Relaxed structures: P-3m1 MgBe2N2(10-11) on Pm-3m BaSnO3(100)

4 cells of MgBe2N2(10-11) on 4 of BaSnO3(100), with [1-210] along [011]; the film is strained by +3.1% and −0.7% in the plane and −0.4% along its normal. The learned potential PET-MAD placed the film on the substrate, for up to three pairs of terminations. DFT then relaxed up to 6 Å on each side of the interface, with the rest of the substrate held and the rest of the film rigid, and the same atoms of each slab alone.

The interface (20 Ba, 56 Be, 28 Mg, 56 N, 60 O and 20 Sn atoms), relaxed in r2SCAN+rVV10:
240
Lattice="4.1233 4.1233 0 -8.2465 8.2465 0 0 0 48" pbc="T T F"
O 2.059 2.06 6.589
O -2.065 6.183 6.589
O 2.059 6.183 6.589
O -2.065 10.307 6.589
Ba -4.122 4.122 6.713
Ba 0.001 4.122 6.713
Ba -8.245 8.245 6.713
Ba -4.122 8.245 6.713
O 0 2.06 8.649
Sn 2.06 2.059 8.628
O -2.061 4.122 8.65
O 2.062 4.122 8.65
O -4.123 6.183 8.649
Sn -2.063 6.183 8.628
O 0 6.183 8.649
Sn 2.061 6.183 8.628
O -6.184 8.245 8.65
O -2.061 8.245 8.65
O -4.123 10.306 8.649
Sn -2.063 10.306 8.628
O -2.063 2.062 10.699
O 2.061 2.062 10.699
Ba -0.003 4.12 10.728
Ba 4.121 4.12 10.728
O -6.186 6.185 10.699
O -2.063 6.185 10.699
Ba -4.126 8.244 10.728
Ba -0.002 8.244 10.728
Sn -2.062 2.062 12.762
O 0 2.062 12.762
Sn 2.062 2.062 12.762
O -2.062 4.123 12.762
O 2.062 4.123 12.762
Sn -6.185 6.185 12.762
O -4.123 6.185 12.762
Sn -2.062 6.185 12.762
O 0 6.185 12.762
O -6.185 8.246 12.762
O -2.062 8.246 12.762
O -4.123 10.308 12.762
Ba 0 0 14.824
O -2.062 2.062 14.824
O 2.062 2.062 14.824
Ba -4.123 4.123 14.824
Ba 0 4.123 14.824
O -6.185 6.185 14.824
O -2.062 6.185 14.824
Ba -4.123 8.246 14.824
Sn -2.062 2.062 16.886
O 0 2.062 16.886
Sn 2.062 2.062 16.886
O -2.062 4.123 16.886
O 2.062 4.123 16.886
Sn -6.185 6.185 16.886
O -4.123 6.185 16.886
Sn -2.062 6.185 16.886
O 0 6.185 16.886
O -6.185 8.246 16.886
O -2.062 8.246 16.886
O -4.123 10.308 16.886
Ba 0 0 18.947
O -2.062 2.062 18.947
O 2.062 2.062 18.947
Ba -4.123 4.123 18.947
Ba 0 4.123 18.947
O -6.185 6.185 18.947
O -2.062 6.185 18.947
Ba -4.123 8.246 18.947
O 0.011 2.071 21.048
O -2.083 4.098 20.988
O 2.072 4.133 20.989
Sn -6.174 6.2 21.02
O -4.132 6.176 20.989
Sn -2.084 6.157 20.996
O -0.024 6.155 21.006
Sn 2.047 6.175 21.02
O -2.068 8.237 21.048
O -6.154 8.271 21.006
Sn -6.155 10.332 20.996
O -4.097 10.33 20.988
O -2.136 6.069 23.048
O -6.067 10.385 23.048
Ba 0.103 0.105 23.092
Ba -0.041 4.075 23.081
O -6.176 6.245 23.096
O 2.004 6.178 23.096
Ba -0.103 8.146 23.092
Ba -4.073 8.29 23.081
O 0.164 2.311 25.129
O 2.475 4.239 25.095
O -4.236 5.776 25.095
Sn -2.194 6.017 25.072
O -2.307 8.087 25.129
Sn -6.013 10.444 25.072
O -2.31 3.966 25.224
O -0.158 5.88 25.17
Sn 1.917 6.13 25.182
Sn -6.127 6.333 25.182
O -5.876 8.408 25.17
O -3.963 10.561 25.225
Be 0.389 2.296 26.751
Be 2.839 4.299 26.78
Be -4.294 5.413 26.78
Be -2.291 7.862 26.751
N 2.253 2.707 27.217
N -2.702 5.998 27.218
Mg -0.447 5.779 27.317
Mg -5.774 8.698 27.317
N 0.188 0.694 27.375
Mg -2.554 3.78 27.388
N 1.69 5.596 27.411
N -5.591 6.561 27.411
N -0.689 8.063 27.375
Mg -3.776 10.805 27.388
N -0.453 3.482 27.655
N -3.476 8.704 27.655
Be 1.112 3.857 28.041
Be -3.851 7.14 28.041
Be -0.893 1.859 28.177
Be -1.854 9.145 28.177
Be -2.482 5.689 29.033
Be -0.445 7.747 29.006
Be -7.741 8.698 29.006
Be -5.683 10.734 29.033
N -2.974 4.072 29.549
N -4.069 11.225 29.549
N -0.909 6.131 29.553
N -6.127 9.16 29.553
Mg -0.784 3.877 29.687
Mg 1.272 5.945 29.695
Mg -5.941 6.979 29.695
Mg -3.873 9.034 29.687
N 1.457 3.688 29.779
N -3.681 6.796 29.779
N -0.657 1.628 29.868
N -1.621 8.911 29.868
Be 0.965 2.071 30.361
Be 3.046 4.141 30.362
Be -4.133 5.209 30.362
Be -2.062 7.29 30.361
Be -2.76 3.791 31.27
Be -0.698 5.852 31.27
Be -5.852 8.945 31.27
Be -3.791 11.006 31.27
N -1.149 4.239 31.81
N 0.913 6.301 31.81
N -6.303 7.332 31.81
N -4.241 9.393 31.81
Mg -0.979 2.018 31.949
Mg 1.082 4.08 31.949
Mg -4.072 7.173 31.949
Mg -2.01 9.234 31.949
N 1.249 1.858 32.085
N 3.311 3.92 32.085
N -3.905 4.951 32.085
N -1.843 7.012 32.085
Be -2.295 5.399 32.626
Be -0.233 7.46 32.626
Be -7.449 8.491 32.626
Be -5.387 10.553 32.626
Be -0.896 3.988 33.533
Be 1.166 6.049 33.533
Be -6.05 7.08 33.533
Be -3.988 9.142 33.533
N -1.346 2.375 34.073
N 0.716 4.437 34.073
N -4.439 7.529 34.073
N -2.377 9.591 34.073
Mg 0.885 2.216 34.212
Mg 2.947 4.277 34.212
Mg -4.269 5.308 34.212
Mg -2.207 7.37 34.212
N -2.04 5.148 34.348
N 0.021 7.21 34.348
N -7.194 8.24 34.348
N -5.133 10.302 34.348
Be -2.492 3.534 34.889
Be -0.431 5.596 34.889
Be -5.585 8.688 34.889
Be -3.523 10.75 34.889
Be -1.093 2.123 35.796
Be 0.969 4.185 35.796
Be -4.185 7.277 35.796
Be -2.124 9.339 35.796
N 0.518 2.572 36.336
N 2.58 4.634 36.336
N -4.636 5.665 36.336
N -2.574 7.726 36.336
Mg -2.405 5.505 36.475
Mg -0.343 7.567 36.475
Mg -7.559 8.598 36.475
Mg -5.497 10.659 36.475
N -2.238 3.284 36.611
N -0.176 5.345 36.611
N -5.33 8.438 36.611
N -3.268 10.499 36.611
Be -0.628 3.732 37.152
Be 1.434 5.793 37.152
Be -5.782 6.824 37.152
Be -3.72 8.886 37.152
Be 0.77 2.327 38.047
Be 2.832 4.389 38.047
Be -4.384 5.42 38.047
Be -2.322 7.481 38.047
N 0.316 0.721 38.567
N 2.378 2.782 38.567
N -2.776 5.875 38.567
N -0.714 7.936 38.567
Mg -2.602 3.642 38.721
Mg -0.54 5.703 38.721
Mg -5.694 8.796 38.721
Mg -3.633 10.857 38.721
N -0.379 3.479 38.867
N 1.683 5.541 38.867
N -5.533 6.572 38.867
N -3.471 8.633 38.867
Be -0.838 1.875 39.404
Be 1.224 3.937 39.404
Be -3.931 7.029 39.404
Be -1.869 9.091 39.404
Be -2.489 5.587 40.274
Be -0.427 7.649 40.274
Be -7.643 8.68 40.274
Be -5.581 10.741 40.274
N -3.003 4.039 40.824
N -0.941 6.1 40.824
N -6.095 9.193 40.824
N -4.033 11.255 40.824
N -0.586 1.622 41.138
N 1.476 3.684 41.138
Mg -0.794 3.895 41.054
Mg 1.268 5.957 41.054
N -3.679 6.776 41.138
Mg -5.948 6.987 41.054
N -1.617 8.838 41.138
Mg -3.886 9.049 41.054
Be 1 2.097 41.418
Be 3.062 4.159 41.418
Be -4.154 5.19 41.418
Be -2.093 7.251 41.418

The strained slab of P-3m1 MgBe2N2(10-11) alone (56 Be, 28 Mg and 56 N atoms), relaxed in r2SCAN+rVV10:
140
Lattice="4.1233 4.1233 0 -8.2465 8.2465 0 0 0 28" pbc="T T F"
Be 0.764 2.337 6.78
Be 2.826 4.399 6.78
Be -4.39 5.43 6.78
Be -2.328 7.492 6.78
N 0.29 0.75 7.055
N 2.351 2.812 7.055
N -2.803 5.905 7.055
N -0.741 7.966 7.055
Mg -2.59 3.63 7.15
Mg -0.529 5.692 7.15
Mg -5.683 8.784 7.15
Mg -3.621 10.846 7.15
N -0.385 3.487 7.369
N 1.677 5.548 7.369
N -5.539 6.579 7.369
N -3.477 8.641 7.369
Be -0.896 1.936 7.922
Be 1.166 3.998 7.922
Be -3.988 7.09 7.922
Be -1.927 9.152 7.922
Be -2.546 5.648 8.801
Be -0.484 7.709 8.801
Be -7.7 8.74 8.801
Be -5.638 10.802 8.801
N -3.003 4.042 9.331
N -0.941 6.104 9.331
N -6.095 9.196 9.331
N -4.034 11.258 9.331
Mg -0.781 3.881 9.484
Mg 1.281 5.943 9.484
Mg -5.935 6.974 9.484
Mg -3.873 9.035 9.484
N -0.604 1.646 9.625
N 1.457 3.708 9.625
N -3.697 6.8 9.625
N -1.635 8.862 9.624
Be 1.002 2.102 10.157
Be 3.064 4.164 10.157
Be -4.152 5.195 10.157
Be -2.09 7.256 10.157
Be -2.755 3.79 11.058
Be -0.694 5.852 11.058
Be -5.848 8.944 11.058
Be -3.786 11.006 11.058
N -1.144 4.239 11.599
N 0.917 6.301 11.599
N -6.298 7.332 11.599
N -4.237 9.393 11.599
Mg -0.975 2.018 11.737
Mg 1.087 4.08 11.737
Mg -4.067 7.172 11.737
Mg -2.006 9.234 11.737
N 1.254 1.858 11.874
N 3.316 3.92 11.874
N -3.9 4.951 11.874
N -1.839 7.012 11.874
Be -2.29 5.399 12.415
Be -0.229 7.46 12.415
Be -7.444 8.491 12.415
Be -5.383 10.553 12.415
Be -0.891 3.988 13.321
Be 1.171 6.049 13.321
Be -6.045 7.08 13.321
Be -3.983 9.142 13.321
N -1.341 2.375 13.862
N 0.72 4.437 13.862
N -4.434 7.529 13.862
N -2.372 9.591 13.862
Mg 0.889 2.216 14
Mg 2.951 4.277 14
Mg -4.265 5.308 14
Mg -2.203 7.37 14
N -2.036 5.148 14.137
N 0.026 7.21 14.137
N -7.19 8.24 14.137
N -5.128 10.302 14.137
Be -2.488 3.534 14.678
Be -0.426 5.596 14.678
Be -5.58 8.688 14.678
Be -3.518 10.75 14.678
Be -1.088 2.123 15.584
Be 0.973 4.185 15.584
Be -4.181 7.277 15.584
Be -2.119 9.339 15.584
N 0.523 2.572 16.125
N 2.585 4.634 16.125
N -4.631 5.665 16.125
N -2.57 7.726 16.125
Mg -2.4 5.505 16.263
Mg -0.339 7.567 16.263
Mg -7.554 8.598 16.263
Mg -5.493 10.659 16.263
N -2.233 3.284 16.4
N -0.172 5.345 16.4
N -5.326 8.438 16.4
N -3.264 10.499 16.4
Be -0.623 3.732 16.941
Be 1.438 5.793 16.941
Be -5.777 6.824 16.941
Be -3.716 8.886 16.941
Be 0.775 2.327 17.835
Be 2.836 4.389 17.835
Be -4.379 5.419 17.835
Be -2.318 7.481 17.835
N 0.321 0.72 18.355
N 2.382 2.782 18.355
N -2.772 5.875 18.355
N -0.71 7.936 18.355
Mg -2.597 3.642 18.51
Mg -0.536 5.703 18.51
Mg -5.69 8.796 18.51
Mg -3.628 10.857 18.51
N -0.374 3.479 18.656
N 1.688 5.54 18.656
N -5.528 6.571 18.656
N -3.467 8.633 18.656
Be -0.834 1.875 19.193
Be 1.228 3.937 19.193
Be -3.926 7.029 19.193
Be -1.864 9.091 19.193
Be -2.485 5.587 20.063
Be -0.423 7.649 20.063
Be -7.638 8.68 20.063
Be -5.577 10.741 20.063
N -2.998 4.039 20.612
N -0.937 6.1 20.612
N -6.09 9.193 20.612
N -4.029 11.254 20.612
Mg -0.789 3.895 20.842
Mg 1.272 5.957 20.842
Mg -5.943 6.987 20.842
Mg -3.882 9.049 20.842
N -0.582 1.622 20.926
N 1.48 3.684 20.926
N -3.674 6.776 20.926
N -1.612 8.838 20.926
Be 1.004 2.097 21.206
Be 3.066 4.159 21.206
Be -4.15 5.19 21.206
Be -2.088 7.251 21.206

The interface (20 Ba, 56 Be, 28 Mg, 56 N, 60 O and 20 Sn atoms), relaxed in r2SCAN+rVV10:
240
Lattice="4.1233 4.1233 0 -8.2465 8.2465 0 0 0 50.4" pbc="T T F"
O -0.001 2.059 7.653
Sn 2.06 2.06 7.672
O -2.059 4.122 7.653
O 2.064 4.122 7.653
O -4.124 6.182 7.653
Sn -2.063 6.184 7.672
O -0.001 6.182 7.653
Sn 2.06 6.184 7.672
O -6.182 8.245 7.653
O -2.059 8.245 7.653
O -4.124 10.306 7.653
Sn -2.063 10.307 7.672
Ba -0.002 4.12 9.644
Ba -4.125 8.243 9.644
Ba -0.002 8.243 9.644
Ba -4.125 12.366 9.644
O 2.062 2.061 9.698
O -2.062 6.184 9.698
O 2.062 6.184 9.698
O -2.062 10.307 9.698
O 0.001 2.061 11.754
O -2.059 4.122 11.755
O 2.064 4.122 11.755
O -4.122 6.184 11.754
Sn -2.061 6.183 11.76
O 0.001 6.184 11.754
Sn 2.062 6.183 11.76
O -6.183 8.245 11.755
O -2.059 8.245 11.755
Sn -6.184 10.306 11.76
O -4.123 10.308 11.754
Sn -2.061 10.306 11.76
Ba 0 0 13.814
O -2.062 2.062 13.814
O 2.062 2.062 13.814
Ba -4.123 4.123 13.814
Ba 0 4.123 13.814
O -6.185 6.185 13.814
O -2.062 6.185 13.814
Ba -4.123 8.246 13.814
Sn -2.062 2.062 15.876
O 0 2.062 15.876
Sn 2.062 2.062 15.876
O -2.062 4.123 15.876
O 2.062 4.123 15.876
Sn -6.185 6.185 15.876
O -4.123 6.185 15.876
Sn -2.062 6.185 15.876
O 0 6.185 15.876
O -6.185 8.246 15.876
O -2.062 8.246 15.876
O -4.123 10.308 15.876
Ba 0 0 17.938
O -2.062 2.062 17.938
O 2.062 2.062 17.938
Ba -4.123 4.123 17.938
Ba 0 4.123 17.938
O -6.185 6.185 17.938
O -2.062 6.185 17.938
Ba -4.123 8.246 17.938
Sn -2.062 2.062 19.999
O 0 2.062 19.999
Sn 2.062 2.062 19.999
O -2.062 4.123 19.999
O 2.062 4.123 19.999
Sn -6.185 6.185 19.999
O -4.123 6.185 19.999
Sn -2.062 6.185 19.999
O 0 6.185 19.999
O -6.185 8.246 19.999
O -2.062 8.246 19.999
O -4.123 10.308 19.999
Ba 0.009 0.012 22.025
Ba -0.006 4.116 22.024
Ba -0.011 8.238 22.025
Ba -4.115 8.253 22.023
O -2.063 2.067 22.068
O -2.055 6.185 22.061
O -6.185 10.302 22.061
O -2.067 10.31 22.068
O 2.059 4.127 24.035
O -4.126 6.188 24.035
O -2.092 4.09 24.096
Sn -2.089 6.147 24.131
O -0.047 6.145 24.119
Sn -6.168 6.213 24.137
Sn 2.034 6.169 24.137
O -6.143 8.294 24.119
Sn -6.146 10.336 24.131
O -4.089 10.34 24.096
O 0.014 2.089 24.154
O -2.088 8.234 24.153
Ba 0.013 0.062 26.016
Ba 0.018 4.073 26.003
Ba -4.072 8.23 26.003
Ba -0.061 8.235 26.017
O 2.218 2.243 26.214
O -2.242 6.03 26.215
O 1.938 6.056 26.185
O -6.055 6.31 26.185
Be -2.32 5.755 27.889
Be -5.753 10.569 27.889
Mg 1.608 5.836 28.298
Mg -5.834 6.641 28.299
N -2.856 3.996 28.589
N -0.778 6.005 28.621
Be -0.275 7.536 28.632
Be -7.533 8.525 28.631
N -6.002 9.027 28.621
N -3.993 11.106 28.589
N 1.473 3.605 28.8
N -3.602 6.777 28.8
N -0.468 1.467 28.913
Mg -0.697 3.848 28.913
N -1.463 8.717 28.913
Mg -3.845 8.946 28.913
Be 1.062 2.082 29.445
Be 3.022 3.986 29.388
Be -3.982 5.228 29.388
Be -2.079 7.187 29.445
Be -2.664 3.711 30.365
Be -0.562 5.801 30.356
Be -5.798 8.811 30.356
Be -3.707 10.914 30.365
N -1.054 4.175 30.915
N 0.998 6.254 30.92
N -6.252 7.25 30.92
N -4.174 9.303 30.915
Mg -0.921 1.892 31.01
Mg 1.156 4.029 31.03
Mg -4.028 7.092 31.03
Mg -1.891 9.168 31.01
N 1.319 1.769 31.162
N 3.357 3.805 31.158
N -3.801 4.894 31.158
N -1.764 6.932 31.162
Be -2.207 5.336 31.706
Be -0.142 7.389 31.713
Be -7.384 8.394 31.713
Be -5.33 10.46 31.706
Be -0.826 3.916 32.618
Be 1.236 5.978 32.618
Be -5.98 7.008 32.618
Be -3.918 9.07 32.618
N -1.276 2.303 33.158
N 0.785 4.365 33.158
N -4.369 7.457 33.158
N -2.307 9.519 33.158
Mg 0.955 2.144 33.297
Mg 3.016 4.205 33.297
Mg -4.199 5.236 33.297
Mg -2.138 7.298 33.297
N -1.971 5.076 33.433
N 0.091 7.138 33.433
N -7.125 8.168 33.433
N -5.063 10.23 33.433
Be -2.422 3.462 33.974
Be -0.361 5.524 33.974
Be -5.515 8.617 33.974
Be -3.453 10.678 33.974
Be -1.023 2.052 34.881
Be 1.038 4.113 34.881
Be -4.116 7.206 34.881
Be -2.054 9.267 34.881
N 0.588 2.501 35.421
N 2.649 4.562 35.421
N -4.566 5.593 35.421
N -2.504 7.655 35.421
Mg -2.335 5.434 35.56
Mg -0.274 7.495 35.56
Mg -7.489 8.526 35.56
Mg -5.428 10.588 35.56
N -2.168 3.212 35.696
N -0.106 5.273 35.696
N -5.261 8.366 35.696
N -3.199 10.427 35.696
Be -0.558 3.66 36.237
Be 1.503 5.721 36.237
Be -5.712 6.752 36.237
Be -3.651 8.814 36.237
Be 0.841 2.249 37.144
Be 2.903 4.311 37.144
Be -4.313 5.341 37.144
Be -2.251 7.403 37.144
N 0.391 0.636 37.684
N 2.452 2.698 37.684
N -2.702 5.79 37.684
N -0.64 7.852 37.684
Mg -2.532 3.569 37.823
Mg -0.471 5.631 37.823
Mg -5.625 8.723 37.823
Mg -3.563 10.785 37.823
N -0.304 3.409 37.959
N 1.758 5.471 37.959
N -5.458 6.501 37.959
N -3.396 8.563 37.959
Be -0.755 1.795 38.5
Be 1.306 3.857 38.5
Be -3.848 6.949 38.5
Be -1.786 9.011 38.5
Be -2.45 5.545 39.395
Be -0.388 7.607 39.395
Be -7.604 8.637 39.395
Be -5.542 10.699 39.395
N -2.904 3.938 39.915
N -0.842 6 39.915
N -5.996 9.092 39.915
N -3.935 11.154 39.915
Mg -0.668 3.767 40.069
Mg 1.394 5.829 40.069
Mg -5.822 6.86 40.069
Mg -3.761 8.921 40.069
N -0.506 1.543 40.215
N 1.555 3.604 40.215
N -3.599 6.697 40.215
N -1.537 8.758 40.215
Be 1.096 2.001 40.752
Be 3.157 4.062 40.752
Be -4.058 5.093 40.752
Be -1.997 7.155 40.752
Be -2.617 3.651 41.622
Be -0.555 5.713 41.622
Be -5.709 8.805 41.622
Be -3.647 10.867 41.622
N -1.069 4.164 42.171
N 0.993 6.226 42.171
N -6.223 7.257 42.171
N -4.161 9.318 42.171
Mg -0.921 1.959 42.401
Mg 1.14 4.02 42.401
Mg -4.014 7.113 42.401
Mg -1.952 9.175 42.401
N 1.348 1.748 42.485
N 3.41 3.809 42.485
N -3.806 4.84 42.485
N -1.744 6.902 42.485
Be -2.22 5.315 42.766
Be -0.158 7.377 42.766
Be -7.374 8.408 42.766
Be -5.313 10.469 42.766
